Relaxed surfaces of Ni7Pt4 (P-1)

Miller indices refer to the conventional cell with roughly a = 4.5 Å, b = 4.6 Å, c = 7.0 Å, alpha = 96.3°, beta = 90.2°, gamma = 99.2°. A slab's termination, or an adsorbate's site, needn't be the most stable one. Unless it was free, the lattice is the bulk crystal's, which may come from another functional.

A (10-1) slab (21 Ni and 12 Pt atoms, net moment 22.3 μB), relaxed in r2SCAN with the first 13 atoms held:
33
Lattice="4.5596 0 0 -1.5036 8.1119 0 0 0 25.1087" pbc="T T F"
Ni 2.322 5.382 10.52
Ni -0.006 4.115 10.849
Ni 2.354 2.877 11.152
Ni 0.026 1.609 11.481
Ni 2.291 0.326 11.848
Pt 3.095 7.229 12.253
Pt 0.805 5.929 12.552
Ni 3.086 4.661 12.87
Pt 0.807 3.393 13.189
Pt 3.076 2.093 13.488
Ni 0.824 0.884 13.892
Ni 1.585 7.713 14.259
Ni -0.743 6.445 14.589
Ni 0.641 1.563 7.298
Ni 3.032 0.402 7.515
Ni -0.704 7.337 7.819
Ni 1.507 6.116 8.145
Pt -0.764 4.926 8.474
Pt 1.516 3.634 8.75
Ni 3.8 2.386 9.123
Pt 1.551 1.117 9.5
Pt 2.313 7.893 9.781
Ni 0.049 6.653 10.149
Ni 1.625 5.21 14.897
Ni -0.711 3.924 15.213
Ni 1.565 2.652 15.568
Pt 3.888 1.376 16.024
Pt 1.589 0.104 16.299
Ni 2.359 6.963 16.555
Pt 0.065 5.711 16.896
Pt 2.344 4.449 17.245
Ni 0.076 3.263 17.489
Ni 2.245 2.062 17.76

A (12-1) slab (42 Ni and 24 Pt atoms, net moment 44.8 μB), relaxed in r2SCAN:
66
Lattice="8.2501 0 0 -2.5677 9.0426 0 0 0 23.5847" pbc="T T F"
Pt 2.365 7.321 7.108
Ni 5.676 0.742 7.205
Pt 3.255 1.637 7.181
Pt 0.76 2.45 7.168
Pt -0.862 5.789 7.187
Ni 6.497 3.2 7.258
Ni 4 4.016 7.29
Ni 1.53 4.853 7.291
Ni 4.882 6.563 7.288
Ni -0.143 8.183 7.311
Ni 5.719 8.868 7.307
Pt 7.315 1.509 8.909
Ni 1.592 0.747 9.022
Ni 4.852 2.406 9.032
Ni 2.398 3.145 9.046
Ni -0.095 4.053 8.952
Pt 5.692 4.871 9
Pt 3.191 5.671 9.005
Ni 0.706 6.499 9.015
Ni -1.765 7.323 9.03
Ni 3.998 8.107 8.984
Pt 1.565 9.004 9.044
Ni 3.229 1.56 10.846
Ni 0.742 2.341 10.843
Pt 1.492 4.775 10.818
Ni 5.718 0.715 10.884
Pt 6.545 3.211 10.894
Ni 4.023 4.011 10.853
Ni -0.953 5.667 10.893
Ni 4.825 6.436 10.908
Ni 2.326 7.314 10.85
Pt -0.144 8.135 10.879
Pt 5.606 8.921 10.854
Ni 1.556 0.663 12.739
Ni 7.317 1.508 12.701
Pt 4.861 2.345 12.73
Pt 2.36 3.13 12.705
Ni -0.109 3.952 12.734
Ni 5.642 4.83 12.677
Ni 3.169 5.599 12.692
Ni -1.806 7.255 12.732
Pt 3.922 8.054 12.69
Ni 1.475 8.925 12.742
Pt 0.725 6.49 12.767
Pt 0.652 2.261 14.541
Ni -0.181 8.121 14.538
Ni 3.192 1.476 14.563
Ni 6.469 3.159 14.601
Ni 3.981 3.942 14.555
Ni 1.511 4.766 14.57
Pt -0.975 5.595 14.58
Pt 4.775 6.395 14.585
Ni 2.312 7.212 14.633
Ni 5.615 8.859 14.553
Pt 5.719 0.714 14.675
Ni 4.748 2.397 16.278
Ni 2.36 3.082 16.274
Ni 5.584 4.703 16.297
Ni 0.686 6.413 16.294
Ni -1.784 7.25 16.295
Ni 3.969 8.065 16.327
Pt 1.529 0.586 16.403
Ni 7.358 1.481 16.379
Pt 3.078 5.477 16.397
Pt 1.456 8.816 16.417
Pt -0.148 3.945 16.477

A (-113) slab (42 Ni and 24 Pt atoms, net moment 44.3 μB), relaxed in r2SCAN:
66
Lattice="5.8331 0 0 2.1126 12.8376 0 0 0 23.5291" pbc="T T F"
Pt 4.614 2.327 7.131
Pt 3.466 4.727 7.121
Ni 0.024 0.025 7.243
Ni 1.136 3.493 7.221
Pt 7.01 9.413 7.155
Pt 5.735 11.737 7.167
Ni 2.38 1.204 7.286
Ni 5.682 5.807 7.271
Ni 2.316 7.064 7.265
Ni 4.459 8.177 7.308
Ni 3.436 10.447 7.256
Pt 1.628 5.23 8.948
Pt 6.295 7.613 8.928
Ni 4.095 0.589 9.028
Pt 0.617 1.79 8.981
Ni 2.899 2.93 8.97
Ni 5.179 4.09 8.992
Ni 3.974 6.412 8.986
Ni 2.787 8.757 9.002
Ni 5.12 9.938 8.972
Ni 7.364 11.109 9.032
Pt 3.903 12.261 8.981
Ni 5.762 5.838 10.811
Ni 2.193 7.009 10.843
Pt 4.473 8.143 10.818
Ni 6.82 9.33 10.827
Pt 3.303 10.503 10.833
Ni 5.645 11.654 10.821
Ni 2.111 12.832 10.836
Ni 2.284 1.191 10.868
Pt 4.645 2.341 10.856
Ni 1.129 3.494 10.865
Pt 3.482 4.703 10.861
Pt 4.033 0.566 12.673
Ni 0.561 1.716 12.661
Ni 2.846 2.913 12.693
Ni 5.146 4.091 12.708
Pt 1.655 5.242 12.696
Ni 3.971 6.414 12.702
Pt 6.318 7.602 12.712
Ni 2.765 8.735 12.686
Ni 5.029 9.907 12.718
Pt 7.309 11.042 12.669
Ni 3.829 12.25 12.664
Pt 2.228 1.117 14.548
Ni 4.583 2.318 14.502
Pt 1.055 3.483 14.548
Ni 3.427 4.635 14.497
Ni 2.171 6.988 14.527
Ni 6.817 9.332 14.543
Ni 5.612 11.655 14.537
Ni 5.671 5.807 14.557
Pt 4.496 8.131 14.601
Pt 3.329 10.515 14.581
Ni 7.892 12.815 14.559
Ni 0.465 1.702 16.244
Ni 6.331 7.568 16.221
Ni 2.821 2.882 16.286
Ni 1.522 5.298 16.273
Ni 2.642 8.681 16.264
Ni 5.109 9.938 16.258
Ni 3.822 12.251 16.308
Pt 4.065 0.58 16.398
Pt 5.056 4.008 16.362
Pt 3.781 6.331 16.374
Pt 7.325 11.017 16.408

A (01-2) slab (28 Ni and 16 Pt atoms, net moment 30.1 μB), relaxed in r2SCAN with the first 16 atoms held:
44
Lattice="4.4673 0 0 1.492 10.7214 0 0 0 25.5172" pbc="T T F"
Ni 2.99 3.416 10.809
Pt 0.809 2.105 11.059
Ni 2.973 0.811 11.317
Ni 2.221 10.289 11.566
Pt 4.386 8.995 11.824
Ni 2.205 7.684 12.074
Pt 4.436 6.399 12.354
Ni 2.206 5.072 12.632
Ni 4.455 3.826 12.885
Ni 2.236 2.581 13.139
Pt 4.474 1.253 13.417
Ni 3.73 10.69 13.696
Pt 1.548 9.379 13.946
Ni 3.713 8.085 14.205
Ni 1.469 6.842 14.454
Pt 3.634 5.548 14.712
Ni 1.589 10.623 7.31
Ni 3.734 9.359 7.535
Pt 1.549 8.125 7.658
Ni 3.771 6.844 7.983
Pt 1.545 5.554 8.157
Ni 3.744 4.312 8.452
Ni 1.546 3.06 8.703
Pt 3.738 1.805 8.803
Ni 1.524 0.522 9.146
Pt 5.213 9.917 9.488
Ni 2.955 8.534 9.768
Ni 5.193 7.277 10.014
Ni 2.97 6.031 10.26
Pt 0.757 4.692 10.533
Ni 1.456 4.242 14.935
Pt 3.699 2.965 15.23
Ni 1.489 1.632 15.503
Ni 3.733 0.381 15.74
Ni 3.005 9.84 15.981
Pt 5.195 8.444 16.335
Ni 2.966 7.181 16.587
Pt 5.235 5.855 16.865
Ni 2.97 4.617 17.066
Ni 0.733 3.361 17.302
Pt 2.918 2.144 17.612
Ni 0.709 0.857 17.766
Pt 4.418 10.291 18.055
Ni 2.225 9.14 18.167

A (2-12) slab (42 Ni and 24 Pt atoms, net moment 45 μB), relaxed in r2SCAN:
66
Lattice="8.2365 0 0 2.4488 9.1476 0 0 0 23.5093" pbc="T T F"
Ni 2.509 0.971 7.245
Pt 4.931 1.619 7.159
Pt 1.584 3.316 7.185
Pt 4.162 4.165 7.151
Pt 8.961 5.853 7.192
Ni 0.098 0.157 7.285
Ni 7.461 2.538 7.296
Ni 6.668 4.908 7.263
Ni 3.316 6.641 7.259
Ni 5.983 7.556 7.283
Ni 8.233 8.337 7.294
Ni 2.54 5.058 8.95
Pt 5.035 5.875 8.943
Pt 4.232 8.402 8.872
Ni 4.245 0.021 9.038
Pt 6.658 0.886 8.999
Ni 0.921 1.721 9.017
Ni 3.406 2.548 8.985
Ni 5.804 3.359 8.997
Ni 8.266 4.201 9.013
Pt 9.92 7.498 9.022
Ni 7.485 6.728 9.065
Ni 0.101 0.078 10.816
Pt 2.593 0.9 10.82
Pt 1.785 3.438 10.769
Ni 4.225 4.184 10.821
Ni 9.163 5.867 10.835
Ni 3.424 6.72 10.828
Ni 5.856 7.542 10.821
Ni 5.026 1.76 10.865
Pt 7.466 2.529 10.9
Pt 6.646 5.047 10.857
Ni 8.302 8.373 10.854
Pt 10.044 7.592 12.61
Ni 4.248 8.361 12.644
Pt 4.232 0.074 12.689
Ni 6.724 0.895 12.694
Ni 0.971 1.748 12.655
Ni 3.417 2.579 12.688
Ni 5.85 3.401 12.682
Ni 8.347 4.254 12.674
Pt 2.627 5.074 12.652
Ni 5.049 5.937 12.688
Pt 7.489 6.683 12.74
Ni 1.789 3.393 14.444
Pt 0.167 0.088 14.51
Ni 2.58 0.952 14.471
Pt 7.591 2.623 14.487
Ni 9.244 5.92 14.496
Ni 3.469 6.762 14.512
Ni 5.868 7.573 14.524
Ni 8.353 8.4 14.493
Pt 5.042 1.719 14.638
Pt 4.239 4.246 14.567
Ni 6.733 5.063 14.559
Ni 6.727 0.817 16.224
Ni 1.04 1.784 16.215
Ni 3.291 2.565 16.226
Ni 2.606 5.213 16.246
Ni 10.05 7.583 16.213
Ni 4.316 0.002 16.265
Ni 5.958 3.48 16.25
Pt 8.55 4.268 16.317
Pt 7.689 6.805 16.325
Pt 4.343 8.502 16.35
Pt 5.112 5.956 16.358

A (110) slab (28 Ni and 16 Pt atoms, net moment 30 μB), relaxed in r2SCAN with the first 17 atoms held:
44
Lattice="6.8897 0 0 -0.5154 6.9087 0 0 0 25.5587" pbc="T T F"
Pt 2.979 2.198 10.871
Pt 4.999 5.327 11.058
Ni 0.566 1.505 11.355
Ni 2.545 4.671 11.582
Pt 5.001 0.848 11.879
Pt 0.132 3.977 12.066
Ni 2.531 0.165 12.372
Ni 4.521 3.294 12.637
Ni -0.394 6.42 12.921
Ni 2.095 2.637 13.205
Ni 4.085 5.766 13.47
Pt 6.485 1.954 13.776
Pt 1.615 5.083 13.964
Ni 4.071 1.26 14.26
Ni 6.051 4.426 14.488
Pt 1.617 0.604 14.785
Pt 3.637 3.733 14.972
Ni 6.334 6.853 7.405
Ni 1.93 3.104 7.532
Ni 4.024 6.331 7.854
Pt 6.342 2.425 7.997
Pt 1.483 5.501 8.161
Ni 4.007 1.707 8.525
Ni 5.958 4.876 8.679
Pt 1.552 1.068 8.934
Pt 3.574 4.179 9.059
Ni 5.954 0.448 9.541
Ni 1.023 3.543 9.723
Ni 2.975 6.642 10.043
Ni 5.465 2.889 10.316
Ni 0.588 6.023 10.573
Ni 5.508 6.803 15.256
Ni 1.146 3.06 15.512
Ni 3.115 6.191 15.795
Ni 5.545 2.386 16.093
Ni 0.635 5.485 16.337
Pt 2.937 1.761 16.847
Pt 5.126 4.879 16.929
Ni 0.585 0.93 17.142
Ni 2.615 4.238 17.306
Pt 5.064 0.42 17.595
Pt 0.28 3.411 17.797
Ni 2.024 6.475 17.961
Ni 4.677 2.834 18.248

A (101) slab (42 Ni and 24 Pt atoms, net moment 44.9 μB), relaxed in r2SCAN:
66
Lattice="8.2365 0 0 0.0327 9.1192 0 0 0 25.2683" pbc="T T F"
Ni 8.115 0.019 7.393
Ni 5.965 8.335 7.644
Ni 5.99 3.798 7.671
Ni 3.28 3.018 7.945
Ni 3.331 7.578 7.925
Pt 0.739 2.285 8.174
Pt 0.738 6.867 8.175
Ni 6.623 1.484 8.492
Ni 6.678 5.997 8.544
Pt 4.208 0.742 8.634
Pt 4.211 5.303 8.589
Pt 1.695 0.005 9.135
Pt 1.633 4.573 9.082
Ni 7.478 3.815 9.514
Ni 7.477 8.378 9.535
Pt 5.007 2.995 9.792
Pt 4.998 7.529 9.824
Ni 2.519 2.294 10.082
Ni 2.524 6.839 10.065
Ni 0.006 1.491 10.479
Ni 0.039 6.037 10.483
Ni 5.812 0.727 10.812
Ni 5.84 5.277 10.807
Ni 3.401 0.006 11.095
Ni 3.387 4.572 11.058
Ni 0.893 3.777 11.45
Ni 0.912 8.335 11.461
Pt 6.657 7.562 11.845
Pt 6.623 3.011 11.87
Ni 4.208 2.209 12.139
Ni 4.226 6.762 12.144
Pt 1.758 1.519 12.378
Pt 1.78 6.081 12.394
Pt 7.461 0.715 12.874
Pt 7.483 5.277 12.89
Ni 5.014 0.034 13.125
Ni 5.033 4.588 13.129
Pt 2.618 3.786 13.398
Pt 2.616 8.354 13.423
Ni 0.111 3.019 13.818
Ni 0.125 7.58 13.808
Ni 5.854 2.225 14.21
Ni 5.84 6.791 14.174
Ni 3.401 1.52 14.461
Ni 3.429 6.07 14.456
Ni 0.966 0.759 14.785
Ni 0.998 5.306 14.79
Ni 6.722 4.503 15.186
Ni 6.75 9.077 15.203
Pt 4.276 8.387 15.444
Pt 4.234 3.802 15.476
Ni 1.796 7.537 15.733
Ni 1.763 2.982 15.754
Pt 7.546 6.792 16.133
Pt 7.608 2.223 16.187
Pt 5.033 6.055 16.635
Ni 2.563 0.8 16.724
Pt 5.03 1.493 16.679
Ni 2.618 5.312 16.776
Pt 0.266 4.512 17.094
Pt 0.299 9.049 17.093
Ni 5.961 3.779 17.324
Ni 5.942 8.338 17.343
Ni 3.251 2.999 17.597
Ni 3.308 7.581 17.624
Ni 1.126 6.777 17.875

A (-112) slab (35 Ni and 20 Pt atoms, net moment 37.1 μB), relaxed in r2SCAN with the first 20 atoms held:
55
Lattice="5.8331 0 0 -0.7325 10.1009 0 0 0 25.7032" pbc="T T F"
Ni 4.564 1.607 10.889
Pt 1.049 2.74 11.109
Ni 3.397 3.88 11.298
Ni -0.143 5.041 11.551
Ni 2.151 6.201 11.805
Pt 4.498 7.341 11.993
Ni 0.984 8.474 12.213
Pt 3.338 9.663 12.433
Ni 0.509 0.675 12.604
Ni 2.783 1.825 12.845
Pt 5.054 2.938 13.017
Ni 1.576 4.128 13.236
Pt 3.894 5.26 13.457
Ni 0.409 6.401 13.645
Ni 2.702 7.561 13.898
Ni 4.996 8.721 14.152
Pt 1.51 9.862 14.34
Ni 4.561 0.893 14.561
Pt 1.083 2.083 14.78
Ni 3.354 3.195 14.952
Ni 2.212 1.231 7.333
Pt 4.701 2.36 7.382
Ni 1.126 3.369 7.664
Pt 3.457 4.66 7.757
Ni -0.111 5.718 8.036
Ni 2.228 6.868 8.264
Pt 4.49 7.961 8.329
Ni 0.952 9.18 8.566
Pt 4.029 0.18 8.665
Ni 0.501 1.305 8.974
Ni 2.855 2.549 9.224
Ni 5.108 3.688 9.468
Pt 1.648 4.845 9.659
Ni 3.954 5.962 9.887
Pt 0.489 7.164 10.07
Ni 2.769 8.286 10.245
Ni 5.024 9.411 10.454
Pt 2.214 0.417 10.654
Ni -0.218 4.328 15.203
Pt 2.066 5.443 15.377
Ni 4.437 6.641 15.585
Pt 0.912 7.77 15.813
Ni 3.285 8.912 15.985
Ni -0.301 10.064 16.229
Ni 2.785 1.148 16.423
Pt 5.116 2.329 16.751
Ni 1.559 3.456 16.898
Pt 3.858 4.633 17.193
Ni 0.302 5.714 17.184
Ni 2.674 6.896 17.426
Pt 4.923 7.977 17.696
Ni 1.437 9.238 17.814
Pt 4.424 0.188 18.105
Ni 1.085 1.301 18.158
Ni 3.194 2.461 18.33
